Relaxed point defects in ZnIn2S4 (P-3m1)

Each is one defect in a periodic cell, named by the atoms that it adds and removes. Nearby atoms may have rearranged, and its site needn't be the most stable one. Unless it was free, the lattice is the bulk crystal's, which may come from another functional.

Zn in place of one S atom (In28S55Zn15, charge -4), loosely relaxed in r2SCAN+rVV10:
98
Lattice="-7.7659 -6.7254 0 1.9415 -10.0881 0 1.9415 -3.3627 24.7791" pbc="T T T"
Zn -5.836 -14.582 1.122
Zn -5.834 -7.854 1.141
Zn -3.909 -4.486 1.095
Zn -0.021 -4.492 1.12
Zn -3.902 -11.226 1.162
Zn -0.012 -11.22 1.161
Zn -1.951 -7.845 1.192
S -5.849 -12.344 1.548
S -1.958 -12.343 1.541
S -0.005 -8.978 1.55
S -5.837 -5.614 1.548
S -1.965 -5.598 1.537
S -0.005 -2.257 1.548
S -3.894 -8.984 1.551
S -3.959 -11.322 4.52
S -0.029 -11.318 4.467
S -5.903 -7.92 4.534
S -2.01 -7.86 4.458
S -0.045 -4.576 4.549
S -3.971 -4.549 4.549
S -5.848 -14.625 4.565
In -2 -10.146 5.613
In -5.883 -10.177 5.793
In 1.869 -10.142 5.813
In -3.967 -6.79 5.765
In -0.045 -6.82 5.827
In -2.012 -3.446 5.761
In -3.957 -13.534 5.913
S -0.176 -9.106 7.209
S -1.991 -12.408 7.32
S -3.934 -9.045 7.257
S -1.995 -5.683 7.332
S -0.077 -2.309 7.327
S -3.923 -15.806 7.413
S -5.892 -12.379 7.433
In -2.001 -12.512 9.741
In -3.879 -9.081 9.66
In 0.208 -8.913 9.662
In -1.917 -5.702 9.756
In -0.079 -2.262 9.751
In -4.108 -15.789 9.937
In -5.91 -12.606 9.967
S -0.126 -11.301 10.744
S -2.008 -7.945 10.746
S -1.908 -14.729 10.825
S -3.849 -11.251 10.793
S -5.81 -8.105 10.835
S -0.088 -4.446 10.851
Zn 1.907 -7.971 11.36
S 0.656 -8.635 13.152
S -3.655 -15.602 13.948
S -5.723 -12.116 13.912
S -3.835 -8.871 13.92
S -1.819 -12.308 13.951
S 1.856 -12.141 14.042
S -1.753 -5.727 14.052
In 2.093 -7.704 14.894
In -3.835 -17.86 14.995
In -1.699 -14.554 15.048
In -3.743 -11.106 14.974
In -0.12 -10.672 14.973
In -1.591 -8.176 15.023
In 0.058 -4.337 15.02
S 1.936 -7.794 17.308
S -3.862 -17.889 17.419
S 0.032 -11.199 17.446
S -3.857 -11.149 17.392
S 0.019 -4.419 17.439
S -1.905 -14.511 17.452
S -1.984 -7.734 17.485
In 1.924 -10.065 18.948
In -3.882 -13.392 18.95
In -5.825 -10.039 18.999
In -1.9 -10.007 18.964
In -0.045 -6.674 18.986
In -1.931 -16.769 19.054
In -0.004 -13.382 19.053
S -3.914 -15.631 20.191
S -1.973 -12.253 20.231
S -3.886 -8.945 20.249
S 0.035 -8.902 20.231
S 1.934 -5.576 20.192
S 0.002 -15.618 20.294
S 1.959 -12.275 20.259
S -3.895 -17.93 23.296
S -1.962 -14.574 23.295
S 1.933 -14.573 23.31
S -3.891 -11.221 23.306
S -0.012 -11.212 23.307
S -1.959 -7.847 23.29
S 1.929 -7.844 23.289
Zn -3.896 -15.69 23.782
Zn -0.015 -15.689 23.752
Zn -1.943 -12.342 23.785
Zn 1.931 -12.331 23.764
Zn -3.899 -8.981 23.753
Zn -0.01 -8.972 23.756
Zn 1.932 -5.608 23.783

Zn in place of one S atom (In28S55Zn15, charge +5, atomic moments summing to 0.7 μB), relaxed in r2SCAN+rVV10:
98
Lattice="-7.7659 -6.7254 0 1.9415 -10.0881 0 1.9415 -3.3627 24.7791" pbc="T T T"
S -1.932 -12.339 1.445
S -3.875 -8.987 1.448
S 0.008 -8.977 1.438
S -5.815 -5.621 1.412
S -1.946 -5.63 1.412
S -5.805 -12.348 1.456
S 0.008 -2.231 1.458
Zn -0.005 -4.493 1.95
Zn -5.814 -14.607 2.026
Zn -3.858 -11.207 2.034
Zn -0.018 -11.207 2.043
Zn -1.94 -7.875 2.019
Zn -5.787 -7.847 2.032
Zn -3.894 -4.484 2.006
S -0.003 -4.492 4.427
S -5.82 -14.582 4.469
S -3.881 -11.217 4.478
S -0.002 -11.209 4.478
S -1.944 -7.856 4.467
S -5.827 -7.845 4.472
S -3.888 -4.497 4.465
In -3.886 -13.456 5.742
In -5.835 -10.094 5.72
In -3.886 -6.731 5.744
In -0.004 -6.726 5.72
In -1.944 -3.373 5.717
In -1.949 -10.091 5.752
In 1.936 -10.092 5.752
S -3.89 -15.692 7.25
S -5.842 -12.327 7.233
S -1.947 -12.336 7.242
S -3.896 -8.969 7.246
S -0.009 -8.964 7.246
S -1.944 -5.602 7.233
S -0.009 -2.251 7.233
In -3.887 -15.69 9.684
In -5.834 -12.326 9.667
In -1.948 -12.33 9.673
In -3.89 -8.965 9.678
In -0.007 -8.966 9.679
In -1.947 -5.599 9.667
In -0.01 -2.241 9.666
S -1.946 -14.569 10.763
S -3.893 -11.209 10.756
S -0.009 -11.209 10.76
S -5.839 -7.847 10.76
S -1.951 -7.838 10.759
S 1.932 -7.839 10.759
S -0.01 -4.479 10.756
S -3.866 -15.668 13.834
S -5.832 -12.312 13.837
S 0.007 -8.969 13.837
S -1.929 -12.325 13.912
S 1.932 -12.316 13.909
S -3.878 -8.952 13.863
S -1.932 -5.582 13.91
In 1.944 -7.833 14.94
In -3.879 -17.899 14.956
In -1.956 -14.572 15.02
In -3.898 -11.2 14.96
In -0.002 -11.171 15.025
In -1.923 -7.844 14.963
In 0.023 -4.476 15.017
S 1.948 -7.838 17.337
S -3.832 -17.847 17.367
S -1.894 -14.6 17.426
S -3.958 -11.189 17.371
S -0.052 -11.21 17.432
S -1.902 -7.907 17.376
S 0.021 -4.411 17.421
In -3.818 -13.43 18.831
In 1.919 -10.132 18.835
In -0.041 -6.655 18.829
In -1.838 -16.84 18.939
In -2.034 -10.137 18.938
In -5.834 -9.953 18.912
In 0 -13.434 19.167
S 0.013 -15.722 20.214
S -3.989 -15.646 20.223
S -1.998 -12.302 20.216
S 1.985 -12.284 20.219
S -3.894 -8.946 20.202
S 0.08 -8.884 20.222
S 1.951 -5.692 20.219
Zn 1.934 -7.819 21.039
S -0.046 -11.296 23.031
S -3.933 -18.004 23.141
S -1.895 -14.597 23.053
S 1.931 -14.571 23.06
S -3.832 -11.23 23.082
S -1.975 -7.82 23.103
Zn -3.885 -8.995 23.687
Zn 0.023 -15.666 23.783
Zn -1.944 -12.42 23.786
Zn 1.831 -12.366 23.786
Zn -0.578 -9.341 23.922
Zn -3.301 -16.041 23.977
Zn 1.955 -4.952 23.977

Zn in place of one S atom (In28S55Zn15, charge -3, atomic moments summing to 0.6 μB), loosely relaxed in r2SCAN+rVV10:
98
Lattice="-7.7659 -6.7254 0 1.9415 -10.0881 0 1.9415 -3.3627 24.7791" pbc="T T T"
Zn -5.839 -14.584 1.094
Zn -3.903 -11.223 1.105
Zn -0.017 -11.219 1.112
Zn -5.842 -7.855 1.095
Zn -1.957 -7.849 1.142
Zn -3.909 -4.487 1.074
Zn -0.021 -4.494 1.09
S -5.846 -12.344 1.541
S -1.96 -12.341 1.54
S -3.9 -8.982 1.538
S -0.012 -8.979 1.546
S -5.839 -5.617 1.542
S -1.966 -5.605 1.54
S -0.012 -2.256 1.542
S -3.938 -11.325 4.527
S -0.013 -11.297 4.499
S -1.995 -7.879 4.502
S -0.035 -4.57 4.548
S -5.818 -14.651 4.56
S -5.865 -7.905 4.55
S -3.936 -4.554 4.573
In -1.988 -10.158 5.647
In -5.862 -10.165 5.759
In 1.904 -10.154 5.81
In -3.933 -6.787 5.798
In -0.014 -6.823 5.784
In -1.984 -3.434 5.762
In -3.93 -13.542 5.879
S -0.113 -9.078 7.249
S -1.968 -12.396 7.328
S -3.922 -9.066 7.288
S -0.048 -2.314 7.339
S -3.895 -15.792 7.446
S -5.882 -12.392 7.383
S -1.971 -5.69 7.351
In -1.969 -12.42 9.739
In -3.958 -9.177 9.685
In 0.072 -8.759 9.663
In -6.055 -12.71 9.836
In -1.982 -5.7 9.763
In -0.077 -2.262 9.752
In -3.992 -15.751 9.939
S -0.077 -11.158 10.725
S -3.975 -11.395 10.768
S -5.821 -8.068 10.844
S -2.096 -7.964 10.777
S -0.104 -4.476 10.845
S -1.877 -14.62 10.874
Zn 1.964 -8.089 11.417
S 0.644 -8.641 13.187
S -1.822 -12.305 13.947
S -5.731 -12.123 13.916
S -3.852 -8.877 13.924
S -3.658 -15.604 13.954
S 1.835 -12.144 14.041
S -1.759 -5.745 14.056
In 2.108 -7.698 14.921
In -3.856 -17.869 15.006
In -3.75 -11.113 14.987
In -0.142 -10.685 15.014
In 0.044 -4.343 15.032
In -1.693 -14.554 15.057
In -1.627 -8.187 15.061
S 1.927 -7.8 17.316
S -3.856 -17.882 17.42
S -3.853 -11.148 17.396
S 0.028 -4.42 17.443
S -1.898 -14.51 17.454
S 0.034 -11.195 17.463
S -1.983 -7.733 17.499
In -3.873 -13.387 18.957
In 1.934 -10.068 18.965
In -5.818 -10.032 19.005
In -1.896 -10.002 18.988
In -0.041 -6.669 19.004
In -1.929 -16.764 19.067
In 0.001 -13.382 19.068
S -3.909 -15.623 20.192
S -1.966 -12.252 20.237
S 0.046 -8.9 20.237
S 1.942 -5.572 20.188
S 0.003 -15.616 20.3
S 1.965 -12.277 20.267
S -3.885 -8.939 20.255
S -3.901 -17.936 23.285
S -1.966 -14.576 23.278
S 1.927 -14.572 23.289
S -3.899 -11.22 23.284
S -0.016 -11.21 23.289
S -1.961 -7.849 23.282
S 1.926 -7.846 23.283
Zn -0.017 -15.691 23.738
Zn -3.901 -8.98 23.739
Zn -0.013 -8.971 23.748
Zn -3.901 -15.697 23.759
Zn -1.949 -12.339 23.753
Zn 1.924 -12.331 23.751
Zn 1.925 -5.607 23.759

Zn in place of one In atom (In27S56Zn15, charge -1), relaxed in r2SCAN+rVV10:
98
Lattice="-7.7659 -6.7254 0 1.9415 -10.0881 0 1.9415 -3.3627 24.7791" pbc="T T T"
Zn -5.824 -14.569 1.025
Zn -3.878 -11.21 1.023
Zn 0.003 -11.2 1.023
Zn -5.828 -7.848 1.029
Zn -1.945 -7.84 1.024
Zn -3.887 -4.481 1.028
Zn -0.001 -4.484 1.022
S -5.82 -12.328 1.528
S -1.934 -12.329 1.533
S -3.882 -8.969 1.532
S 0.001 -8.962 1.53
S -5.824 -5.607 1.537
S -1.941 -5.603 1.532
S -0.001 -2.244 1.531
S -5.82 -14.573 4.564
S -3.88 -11.21 4.56
S 0.003 -11.211 4.562
S -1.937 -7.851 4.562
S -5.822 -7.846 4.562
S -3.881 -4.486 4.564
S 0.004 -4.488 4.565
In -3.882 -13.449 5.758
In -5.823 -10.087 5.757
In -1.941 -10.09 5.759
In 1.94 -10.089 5.76
In -3.881 -6.727 5.758
In -0.001 -6.728 5.76
In -1.942 -3.363 5.759
S -3.884 -15.692 7.373
S -5.828 -12.326 7.373
S -1.943 -12.328 7.378
S -3.884 -8.966 7.376
S -0.005 -8.968 7.377
S -1.945 -5.602 7.376
S -0.003 -2.241 7.377
In -3.888 -15.695 9.766
In -5.829 -12.343 9.765
In -1.943 -12.337 9.768
In -3.884 -8.973 9.766
In 0.002 -8.969 9.767
In -1.943 -5.611 9.766
In -0.002 -2.249 9.767
S -1.945 -14.579 10.883
S -3.892 -11.216 10.88
S -0.004 -11.211 10.882
S -1.945 -7.852 10.883
S 1.938 -7.853 10.886
S -5.829 -7.849 10.881
S -0.003 -4.49 10.884
S -1.92 -12.308 13.922
S 1.961 -12.345 13.92
S -3.876 -8.965 13.923
S -1.957 -5.606 13.921
S -3.981 -15.62 13.983
S -5.822 -12.443 13.977
S 0.123 -8.904 13.983
In -3.882 -17.868 15.015
In -1.99 -14.573 15.022
In -3.926 -11.239 15.017
In 0.032 -11.153 15.022
In -1.881 -7.872 15.018
In 0.035 -4.525 15.022
Zn 1.947 -7.832 15.097
S -3.864 -17.946 17.405
S -1.923 -14.573 17.412
S -3.875 -11.189 17.407
S -0.007 -11.22 17.413
S -1.958 -7.854 17.409
S 1.944 -7.847 17.355
S -0.004 -4.467 17.412
In -3.918 -13.463 18.942
In 1.944 -10.049 18.943
In 0.03 -6.744 18.943
In -1.939 -16.807 19.022
In -0.002 -13.447 19.035
In -5.829 -10.085 19.024
In -1.941 -10.091 19.028
S -3.889 -15.681 20.204
S 0.023 -15.701 20.205
S -1.971 -12.343 20.208
S 1.938 -12.299 20.205
S -3.888 -8.961 20.232
S 0.003 -8.964 20.207
S 1.932 -5.606 20.208
S -3.883 -17.93 23.254
S -1.936 -14.576 23.251
S 1.944 -14.568 23.252
S -3.882 -11.21 23.257
S -0.004 -11.209 23.253
S -1.948 -7.848 23.257
S 1.936 -7.847 23.252
Zn -3.882 -15.689 23.711
Zn 0.009 -15.698 23.717
Zn -1.941 -12.339 23.716
Zn 1.944 -12.327 23.711
Zn -3.886 -8.972 23.722
Zn -0.005 -8.968 23.714
Zn 1.944 -5.607 23.713

In in place of one S atom (In29S55Zn14, charge +1), loosely relaxed in r2SCAN+rVV10:
98
Lattice="-7.7659 -6.7254 0 1.9415 -10.0881 0 1.9415 -3.3627 24.7791" pbc="T T T"
Zn -5.829 -14.578 1.089
Zn -3.904 -11.205 1.117
Zn -0.02 -11.206 1.138
Zn -5.817 -7.848 1.133
Zn -1.934 -7.846 1.11
Zn -3.89 -4.479 1.099
Zn -0.009 -4.465 1.126
S -5.841 -12.335 1.529
S -5.823 -5.601 1.528
S -1.944 -5.598 1.535
S -1.964 -12.335 1.551
S -3.873 -8.971 1.57
S 0.006 -8.966 1.57
S -0.003 -2.232 1.569
S -5.818 -14.573 4.507
S -3.884 -11.21 4.5
S 0.004 -11.213 4.496
S -5.82 -7.845 4.505
S -1.937 -7.85 4.501
S -3.883 -4.491 4.496
S 0.006 -4.492 4.501
In -3.879 -13.452 5.697
In -5.825 -10.089 5.699
In -1.94 -10.09 5.69
In 1.941 -10.09 5.701
In -3.88 -6.727 5.701
In 0.001 -6.73 5.702
In -1.944 -3.366 5.687
S -3.885 -15.69 7.31
S -5.825 -12.327 7.309
S -1.939 -12.329 7.294
S -3.883 -8.964 7.301
S -0.006 -8.967 7.309
S -1.946 -5.602 7.299
S -0.005 -2.238 7.299
In -3.886 -15.685 9.695
In -5.833 -12.313 9.694
In -1.938 -12.323 9.674
In -3.886 -8.951 9.685
In -0.014 -8.955 9.691
In -1.952 -5.592 9.679
In -0.008 -2.228 9.679
S -1.945 -14.556 10.818
S -3.876 -11.196 10.805
S -0.007 -11.199 10.815
S -5.833 -7.842 10.822
S -1.955 -7.826 10.82
S 1.932 -7.838 10.815
S -0.02 -4.465 10.809
S -5.82 -12.14 13.586
S -3.811 -15.613 13.784
S -0.032 -8.936 13.78
S -1.923 -12.28 13.927
S 1.926 -12.223 13.873
S -3.875 -8.864 13.901
S -1.926 -5.55 13.91
In 1.947 -7.699 14.822
In -3.897 -17.806 14.936
In -3.945 -11.149 14.881
In 0.072 -4.41 14.884
In -1.928 -14.528 15.03
In -0.005 -11.098 14.998
In -1.899 -7.802 15.003
S -4.041 -11.425 17.295
S 0.168 -4.659 17.301
S -3.958 -17.818 17.357
S -1.984 -14.578 17.441
S 0.057 -11.185 17.424
S -1.778 -7.903 17.404
In 1.902 -6.88 17.493
In -1.863 -16.856 18.829
In -5.814 -10.058 18.84
In -1.94 -10.106 18.916
In -0.056 -13.512 18.951
In 1.945 -10.234 19.263
In -3.956 -13.489 19.87
In 0.087 -6.731 19.892
S -3.878 -8.985 20.072
S 1.917 -12.514 20.193
S -3.832 -15.888 20.339
S -0.103 -15.682 20.285
S -1.869 -12.267 20.276
S -0.009 -9.132 20.389
S 1.961 -5.269 20.634
S -1.938 -7.842 23.234
S 1.93 -7.826 23.246
S -3.888 -17.947 23.257
S -1.972 -14.567 23.258
S 1.912 -14.584 23.318
S -3.87 -11.221 23.304
S 0.01 -11.218 23.292
Zn -3.904 -15.704 23.786
Zn -0.039 -15.699 23.805
Zn -1.924 -12.34 23.82
Zn 1.949 -12.34 23.806
Zn -3.875 -8.971 23.765
Zn -0.002 -8.971 23.797
Zn 1.937 -5.59 23.836

In in place of one S atom (In29S55Zn14, charge +3), loosely relaxed in r2SCAN+rVV10:
98
Lattice="-7.7659 -6.7254 0 1.9415 -10.0881 0 1.9415 -3.3627 24.7791" pbc="T T T"
Zn -3.932 -4.497 1.13
S -0.002 -9.003 1.445
S -5.897 -5.674 1.418
S -1.893 -5.664 1.416
S -5.798 -12.371 1.457
S -1.924 -12.301 1.482
S -3.876 -8.981 1.457
S 0.02 -2.272 1.49
Zn -5.839 -14.626 2.044
Zn -3.866 -11.21 2.013
Zn -1.931 -7.892 2.035
Zn 0.013 -4.527 1.994
Zn 0.012 -11.222 2.051
Zn -5.791 -7.861 2.06
S -3.886 -4.506 4.44
S -5.83 -14.593 4.497
S -3.889 -11.213 4.484
S 0.002 -11.209 4.502
S -5.831 -7.863 4.501
S -1.935 -7.861 4.491
S 0.007 -4.503 4.464
In -3.847 -13.481 5.705
In -3.885 -6.695 5.719
In -1.985 -3.398 5.698
In -5.83 -10.102 5.761
In -1.956 -10.096 5.759
In 1.938 -10.105 5.782
In 0.003 -6.732 5.757
S -3.898 -15.699 7.279
S -5.816 -12.343 7.256
S -1.95 -12.333 7.266
S -3.894 -8.953 7.263
S -0.012 -8.976 7.283
S -1.94 -5.611 7.265
S -0.026 -2.27 7.259
In -3.898 -15.693 9.703
In -5.845 -12.324 9.681
In -1.956 -12.327 9.687
In -3.899 -8.963 9.686
In -0.021 -8.966 9.709
In -1.953 -5.601 9.689
In -0.018 -2.246 9.683
S -1.953 -14.567 10.773
S -3.902 -11.206 10.766
S -0.015 -11.213 10.777
S -5.848 -7.852 10.773
S -1.967 -7.838 10.78
S 1.925 -7.838 10.775
S -0.016 -4.481 10.777
S -3.86 -15.652 13.801
S -5.824 -12.263 13.801
S -1.938 -12.283 13.85
S -3.885 -8.918 13.83
S -0.007 -8.931 13.801
S -1.936 -5.554 13.841
S 1.946 -12.264 13.85
In 1.946 -7.797 14.893
In -3.874 -17.871 14.978
In -1.946 -14.527 14.977
In -3.891 -11.157 14.963
In -0.003 -11.148 14.986
In -1.935 -7.803 14.958
In 0.008 -4.429 14.966
S -1.948 -7.852 17.346
S 1.947 -7.826 17.272
S -3.838 -17.883 17.368
S -1.907 -14.571 17.364
S -3.907 -11.152 17.352
S -0.021 -11.182 17.374
S 0.018 -4.415 17.353
In -3.843 -13.411 18.821
In -0.032 -6.679 18.804
In 1.942 -10.093 18.861
In -1.917 -16.786 19.016
In 0.007 -13.43 19.043
In -1.949 -10.077 18.991
In -5.815 -10.03 18.985
S -3.965 -15.605 20.143
S 0.066 -8.878 20.141
S 1.936 -5.673 20.105
S 0.031 -15.698 20.172
S -1.969 -12.313 20.156
S 1.96 -12.286 20.163
S -3.866 -8.936 20.198
In 1.923 -7.719 22.067
S -3.936 -17.997 23.039
S 1.985 -14.587 23.049
S -0.004 -11.353 22.998
S -3.846 -11.317 23.036
S -1.906 -14.594 23.07
S -1.983 -7.859 23.455
Zn -4.007 -9.104 23.601
Zn 1.922 -12.365 23.738
Zn 0.055 -15.537 23.772
Zn -1.932 -12.396 23.756
Zn -0.34 -9.361 23.839
Zn -3.354 -16.047 23.913
Zn 1.971 -5.095 23.963

In in place of one S atom (In29S55Zn14, charge +5, atomic moments summing to 1.4 μB), loosely relaxed in r2SCAN+rVV10:
98
Lattice="-7.7659 -6.7254 0 1.9415 -10.0881 0 1.9415 -3.3627 24.7791" pbc="T T T"
S -5.806 -5.639 1.323
S -5.791 -12.37 1.365
S -1.918 -12.362 1.368
S -3.862 -9.002 1.369
S 0.017 -9.008 1.362
S -1.929 -5.641 1.37
S 0.031 -2.262 1.376
Zn 0.023 -4.511 1.919
Zn -5.808 -14.631 1.96
Zn -3.849 -11.232 1.983
Zn 0.008 -11.238 1.98
Zn -5.784 -7.856 1.976
Zn -1.919 -7.892 1.975
Zn -3.892 -4.508 1.958
S -5.801 -14.598 4.395
S -3.862 -11.232 4.407
S 0.018 -11.227 4.407
S -5.804 -7.863 4.405
S -1.925 -7.874 4.402
S -3.87 -4.51 4.397
S 0.019 -4.51 4.373
In -3.866 -13.473 5.687
In -5.812 -10.109 5.671
In -1.925 -10.109 5.697
In 1.958 -10.107 5.691
In -3.865 -6.744 5.69
In 0.018 -6.746 5.668
In -1.926 -3.386 5.667
S -3.871 -15.71 7.191
S -1.926 -12.352 7.184
S -5.815 -12.347 7.174
S -3.871 -8.986 7.185
S 0.014 -8.982 7.187
S -1.924 -5.621 7.174
S 0.011 -2.266 7.175
In -3.871 -15.707 9.636
In -5.816 -12.344 9.617
In -1.931 -12.348 9.625
In -3.874 -8.982 9.626
In 0.008 -8.979 9.629
In -1.928 -5.619 9.616
In 0.01 -2.261 9.617
S -1.925 -14.589 10.71
S -3.877 -11.225 10.704
S 0.01 -11.223 10.702
S -5.82 -7.864 10.708
S -1.938 -7.856 10.708
S 1.948 -7.857 10.709
S 0.008 -4.499 10.705
S -3.893 -15.655 13.904
S -5.857 -12.266 13.903
S -3.915 -8.928 13.939
S -0.044 -8.937 13.909
S -1.976 -12.294 13.958
S 1.912 -12.274 13.954
S -1.972 -5.559 13.959
In 1.911 -7.802 14.981
In -3.909 -17.878 15.06
In -1.985 -14.535 15.081
In -3.926 -11.168 15.061
In -0.039 -11.159 15.074
In -1.972 -7.81 15.057
In -0.024 -4.437 15.061
S 1.928 -7.803 17.379
S -3.857 -17.868 17.468
S -1.933 -14.545 17.486
S -0.045 -11.168 17.48
S -3.918 -11.139 17.471
S -1.965 -7.825 17.464
S -0.001 -4.405 17.465
In -3.874 -13.392 18.915
In 1.931 -10.067 18.915
In -0.039 -6.657 18.899
In -1.935 -16.762 19.085
In -0.004 -13.402 19.113
In -5.847 -10.012 19.052
In -1.969 -10.038 19.066
S 0.069 -8.863 20.23
S 1.923 -5.646 20.231
S 0.004 -15.66 20.271
S -3.989 -15.586 20.252
S -1.98 -12.272 20.268
S 1.939 -12.25 20.264
S -3.905 -8.917 20.292
In 1.88 -7.774 22.095
S -3.923 -18.015 23.047
S -1.875 -14.585 23.047
S 1.932 -14.582 23.028
S -3.832 -11.263 23.021
S -0.014 -11.273 23.038
S -1.985 -7.85 23.052
Zn -3.909 -9.022 23.612
Zn 0.044 -15.708 23.71
Zn -1.925 -12.382 23.716
Zn 1.9 -12.371 23.702
Zn -3.388 -16.01 23.842
Zn 1.952 -5.136 23.848
Zn -0.456 -9.248 23.85

In in place of one S atom (In29S55Zn14, charge -1), loosely relaxed in r2SCAN+rVV10:
98
Lattice="-7.7659 -6.7254 0 1.9415 -10.0881 0 1.9415 -3.3627 24.7791" pbc="T T T"
Zn -5.818 -14.573 1.102
Zn -3.872 -11.213 1.084
Zn 0.008 -11.208 1.096
Zn -5.822 -7.852 1.09
Zn -1.939 -7.844 1.092
Zn -3.879 -4.484 1.081
Zn 0.003 -4.489 1.082
S -5.817 -12.328 1.512
S -1.931 -12.335 1.515
S -3.877 -8.973 1.516
S 0.005 -8.969 1.52
S -5.813 -5.612 1.513
S -1.936 -5.605 1.515
S 0.006 -2.251 1.513
S -5.771 -14.591 4.39
S -3.871 -11.253 4.428
S 0.025 -11.256 4.439
S -5.802 -7.886 4.432
S -1.936 -7.861 4.427
S -3.835 -4.497 4.452
S -0.014 -4.508 4.462
In -5.816 -10.117 5.642
In -1.933 -10.119 5.611
In 1.969 -10.094 5.636
In 0.049 -6.774 5.63
In -3.855 -13.496 5.651
In -3.858 -6.742 5.658
In -1.924 -3.379 5.725
S -0.003 -9.002 7.148
S -3.83 -15.755 7.205
S -5.837 -12.334 7.207
S -3.884 -9.029 7.226
S -1.939 -12.342 7.256
S -1.944 -5.646 7.295
S -0.001 -2.255 7.279
In 0.283 -8.672 9.533
In -4.3 -15.907 9.598
In -3.959 -9.185 9.619
In 1.395 -5.851 9.559
In -2.034 -12.365 9.66
In -2.204 -5.715 9.688
In -0.147 -2.246 9.678
S -2.179 -14.625 10.72
S -4.161 -11.471 10.662
S -0.101 -11.04 10.674
S -1.997 -8.004 10.686
S -5.846 -8.079 10.786
S -0.315 -4.444 10.798
In -5.403 -14.33 11.783
S -3.805 -8.914 13.939
S -1.873 -12.256 13.958
S 2.011 -12.249 13.955
S 0.113 -8.861 13.988
S -1.88 -5.513 13.955
S -3.811 -15.643 14.102
S -5.767 -12.228 14.099
In -3.795 -17.928 15.123
In -1.842 -14.477 15.125
In -3.776 -11.111 15.13
In 0.073 -11.131 15.08
In -1.888 -7.754 15.067
In 0.025 -4.368 15.131
In 2.011 -7.758 15.225
S -3.86 -17.923 17.509
S -1.913 -14.535 17.51
S -3.849 -11.19 17.513
S 0.036 -11.175 17.474
S -1.906 -7.818 17.46
S 0.016 -4.458 17.517
S 1.97 -7.817 17.585
In -1.922 -16.799 19.098
In 0.017 -13.438 19.106
In -5.807 -10.055 19.126
In -1.929 -10.068 19.083
In -3.858 -13.43 19.188
In 1.951 -10.071 19.158
In 0.01 -6.704 19.152
S -3.855 -15.688 20.327
S 0.002 -15.677 20.31
S -1.906 -12.297 20.311
S 1.945 -12.312 20.315
S -0.008 -8.955 20.315
S -3.856 -8.941 20.299
S 1.951 -5.564 20.327
S 1.942 -7.849 23.249
S -3.877 -17.935 23.262
S -1.936 -14.575 23.254
S 1.946 -14.571 23.258
S -3.877 -11.214 23.256
S 0.005 -11.211 23.262
S -1.942 -7.847 23.253
Zn -3.878 -15.694 23.759
Zn 0.01 -15.696 23.757
Zn -1.934 -12.338 23.758
Zn 1.952 -12.331 23.761
Zn -3.878 -8.975 23.76
Zn 0.001 -8.969 23.76
Zn 1.948 -5.609 23.759

In in place of one S atom (In29S55Zn14, charge -3), loosely relaxed in r2SCAN+rVV10:
98
Lattice="-7.7659 -6.7254 0 1.9415 -10.0881 0 1.9415 -3.3627 24.7791" pbc="T T T"
Zn -5.823 -14.564 1.09
Zn -3.872 -11.215 1.094
Zn 0.008 -11.205 1.079
Zn -5.826 -7.854 1.145
Zn -1.936 -7.843 1.091
Zn -3.882 -4.486 1.109
Zn 0.003 -4.492 1.085
S -5.815 -12.327 1.527
S -1.928 -12.33 1.519
S -3.871 -8.975 1.523
S 0.008 -8.969 1.516
S -5.826 -5.605 1.536
S -1.936 -5.608 1.536
S -0.004 -2.255 1.531
S -5.82 -7.909 4.436
S -5.823 -14.585 4.518
S -3.844 -11.261 4.497
S 0.036 -11.24 4.502
S -1.874 -7.884 4.487
S -3.842 -4.492 4.451
S 0.041 -4.536 4.517
In -3.859 -6.767 5.611
In -5.789 -10.128 5.717
In -1.908 -10.125 5.724
In 1.981 -10.105 5.743
In -1.909 -3.398 5.722
In -3.862 -13.506 5.753
In 0.032 -6.758 5.818
S -3.786 -15.782 7.192
S -3.855 -8.991 7.235
S -1.913 -12.381 7.304
S -0.004 -9.04 7.349
S -1.913 -5.635 7.283
S 0.021 -2.262 7.29
S -5.772 -12.332 7.351
In -4.195 -15.584 9.618
In -3.853 -8.924 9.635
In -1.939 -12.487 9.714
In -1.84 -5.643 9.702
In 0.042 -2.277 9.703
In -5.585 -12.462 9.809
In 0.166 -9.151 9.802
S -1.939 -14.742 10.704
S -5.788 -7.884 10.731
S -1.933 -7.879 10.744
S -3.704 -11.106 10.807
S 0.088 -4.479 10.753
S -0.027 -11.445 10.854
In 1.713 -7.766 11.585
S -4.41 -15.394 13.306
S -3.91 -8.967 13.934
S -5.886 -12.199 14.025
S -0.148 -9 14.009
S -1.88 -5.497 13.954
S -1.986 -12.518 14.084
S 2.05 -12.123 14.075
In -3.679 -17.484 15.047
In -2.031 -7.751 15.019
In 1.819 -7.79 15.026
In -2.182 -14.957 15.061
In -0.064 -11.272 15.083
In -3.854 -11.187 15.064
In -0.023 -4.285 15.097
S -1.959 -7.798 17.428
S 1.965 -7.833 17.408
S -3.907 -17.95 17.49
S -1.91 -14.492 17.509
S -3.876 -11.165 17.474
S -0.016 -11.187 17.492
S -0.003 -4.44 17.495
In -1.984 -16.75 19.004
In -3.84 -13.416 19.042
In 1.961 -10.088 19.033
In -0.015 -6.688 19.018
In -0.013 -13.429 19.106
In -5.824 -10.045 19.085
In -1.949 -10.048 19.055
S 0.013 -8.924 20.23
S 1.942 -5.594 20.241
S -0.01 -15.691 20.282
S -3.916 -15.645 20.278
S -1.95 -12.269 20.315
S 1.928 -12.301 20.315
S -3.878 -8.908 20.275
S -3.877 -17.925 23.279
S -1.935 -14.571 23.268
S 1.946 -14.57 23.268
S -3.886 -11.21 23.288
S -0.002 -11.203 23.277
S -1.945 -7.851 23.282
S 1.935 -7.844 23.279
Zn -3.878 -15.682 23.736
Zn 0.007 -15.698 23.736
Zn -1.941 -12.334 23.743
Zn 1.947 -12.326 23.726
Zn -3.883 -8.975 23.753
Zn -0.003 -8.966 23.753
Zn 1.945 -5.604 23.754
